Relaxed crystal structures

Ti2O (P-3m1), relaxed in PBEsol:
{"group": "P-3m1", "cell": {"a": 2.952, "c": 4.725}, "sites": [["Ti", "2d", "1/3", "2/3", 0.2629], ["O", "1a", 0, 0, 0]]}

Ti4ON (P-3m1), relaxed in r2SCAN:
{"group": "P-3m1", "cell": {"a": 2.976, "c": 9.551}, "sites": [["Ti", "2d", "1/3", "2/3", 0.1316], ["Ti", "2d", "1/3", "2/3", 0.6253], ["O", "1a", 0, 0, 0], ["N", "1b", 0, 0, 0.5]]}

Ti4AlO2 (P63/mmc), relaxed in r2SCAN:
{"group": "P6_3/mmc", "cell": {"a": 2.921, "c": 23.708}, "sites": [["Ti", "4f", "1/3", "2/3", 0.047], ["Ti", "4f", "1/3", "2/3", 0.6574], ["Al", "2c", "1/3", "2/3", 0.25], ["O", "4e", 0, 0, 0.1016]]}

Ti4TaO2 (P63/mmc), relaxed in r2SCAN:
{"group": "P6_3/mmc", "cell": {"a": 2.953, "c": 24.205}, "sites": [["Ti", "4f", "1/3", "2/3", 0.046], ["Ti", "4f", "1/3", "2/3", 0.6526], ["Ta", "2c", "1/3", "2/3", 0.25], ["O", "4e", 0, 0, 0.0995]]}

AlTi6O3 (P63/mmc), relaxed in r2SCAN:
{"group": "P6_3/mmc", "cell": {"a": 2.933, "c": 33.277}, "sites": [["Ti", "4f", "1/3", "2/3", 0.0394], ["Ti", "4f", "1/3", "2/3", 0.6062], ["Ti", "4f", "1/3", "2/3", 0.1842], ["Al", "2d", "1/3", "2/3", 0.75], ["O", "2a", 0, 0, 0], ["O", "4e", 0, 0, 0.1447]]}

AlTi6O3 (P63/mmc), relaxed in PBEsol:
{"group": "P6_3/mmc", "cell": {"a": 2.934, "c": 32.714}, "sites": [["Ti", "4f", "1/3", "2/3", 0.0386], ["Ti", "4f", "1/3", "2/3", 0.6069], ["Ti", "4f", "1/3", "2/3", 0.1834], ["Al", "2d", "1/3", "2/3", 0.75], ["O", "2a", 0, 0, 0], ["O", "4e", 0, 0, 0.1448]]}

Ti4CuO2 (P63/mmc), relaxed in r2SCAN:
{"group": "P6_3/mmc", "cell": {"a": 2.949, "c": 22.732}, "sites": [["Ti", "4f", "1/3", "2/3", 0.0499], ["Ti", "4f", "1/3", "2/3", 0.6606], ["Cu", "2c", "1/3", "2/3", 0.25], ["O", "4e", 0, 0, 0.1053]]}

Ti6WO3 (P63/mmc), relaxed in r2SCAN:
{"group": "P6_3/mmc", "cell": {"a": 2.933, "c": 33.53}, "sites": [["Ti", "4f", "1/3", "2/3", 0.0386], ["Ti", "4f", "1/3", "2/3", 0.6053], ["Ti", "4f", "1/3", "2/3", 0.1823], ["W", "2d", "1/3", "2/3", 0.75], ["O", "2a", 0, 0, 0], ["O", "4e", 0, 0, 0.1443]]}

AlTi6O3 (P-3m1), relaxed in r2SCAN:
{"group": "P-3m1", "cell": {"a": 2.925, "c": 16.871}, "sites": [["Ti", "2d", "1/3", "2/3", 0.0778], ["Ti", "2d", "1/3", "2/3", 0.7903], ["Ti", "2d", "1/3", "2/3", 0.3652], ["Al", "1b", 0, 0, 0.5], ["O", "1a", 0, 0, 0], ["O", "2c", 0, 0, 0.2855]]}

AlTi6O3 (R-3m), relaxed in r2SCAN:
{"group": "R-3m", "cell": {"a": 2.936, "c": 50.246}, "sites": [["Ti", "6c", 0, 0, 0.6927], ["Ti", "6c", 0, 0, 0.4036], ["Ti", "6c", 0, 0, 0.7887], ["Al", "3b", 0, 0, 0.5], ["O", "3a", 0, 0, 0], ["O", "6c", 0, 0, 0.0958]]}

AlTi6O3 (I4mm), relaxed in r2SCAN:
{"group": "I4mm", "cell": {"a": 2.906, "c": 29.599}, "sites": [["Al", "2a", 0, 0, 0], ["Ti", "2a", 0, 0, 0.5669], ["Ti", "2a", 0, 0, 0.1336], ["Ti", "2a", 0, 0, 0.7227], ["Ti", "2a", 0, 0, 0.2888], ["Ti", "2a", 0, 0, 0.8642], ["Ti", "2a", 0, 0, 0.4335], ["O", "2a", 0, 0, 0.6465], ["O", "2a", 0, 0, 0.2099], ["O", "2a", 0, 0, 0.36]]}
